Relaxed crystal structures

Ra (Im-3m), relaxed in r2SCAN:
{"group": "Im-3m", "cell": {"a": 5.257}, "sites": [["Ra", "2a", 0, 0, 0]]}

RaPt (Fm-3m), relaxed in r2SCAN:
{"group": "Fm-3m", "cell": {"a": 6.539}, "sites": [["Ra", "4a", 0, 0, 0], ["Pt", "4b", 0.5, 0.5, 0.5]]}

RaSn2 (P-3m1), relaxed in r2SCAN:
{"group": "P-3m1", "cell": {"a": 7.645, "c": 9.828}, "sites": [["Ra", "1a", 0, 0, 0], ["Ra", "1b", 0, 0, 0.5], ["Ra", "2d", "1/3", "2/3", 0.8596], ["Sn", "2d", "1/3", "2/3", 0.4704], ["Sn", "6i", 0.2058, 0.7942, 0.2277]]}

Cs2Ra2Pt3 (I213), relaxed in r2SCAN:
{"group": "I2_13", "cell": {"a": 9.964}, "sites": [["Ra", "8a", 0.0631, 0.0631, 0.0631], ["Cs", "8a", 0.3273, 0.3273, 0.3273], ["Pt", "12b", 0.334, 0, 0.25]]}

LiRaIr (P63/mmc), relaxed in r2SCAN:
{"group": "P6_3/mmc", "cell": {"a": 4.429, "c": 8.712}, "sites": [["Ra", "2a", 0, 0, 0], ["Ir", "2c", "1/3", "2/3", 0.25], ["Li", "2d", "1/3", "2/3", 0.75]]}

LiRaPt (P63/mmc), relaxed in r2SCAN:
{"group": "P6_3/mmc", "cell": {"a": 4.534, "c": 9.012}, "sites": [["Ra", "2a", 0, 0, 0], ["Pt", "2c", "1/3", "2/3", 0.25], ["Li", "2d", "1/3", "2/3", 0.75]]}

RaMgPt2 (I4/mcm), relaxed in r2SCAN:
{"group": "I4/mcm", "cell": {"a": 7.501, "c": 7.05}, "sites": [["Ra", "4a", 0, 0, 0.25], ["Mg", "4b", 0, 0.5, 0.25], ["Pt", "8h", 0.1919, 0.6919, 0]]}

Ra3PtSn (Pnma), relaxed in r2SCAN:
{"group": "Pnma", "cell": {"a": 9.004, "b": 12.138, "c": 8.322}, "sites": [["Pt", "4b", 0, 0, 0.5], ["Sn", "4c", 0.0844, 0.25, 0.9725], ["Ra", "4c", 0.4679, 0.25, 0.1081], ["Ra", "8d", 0.3106, 0.0574, 0.6855]]}
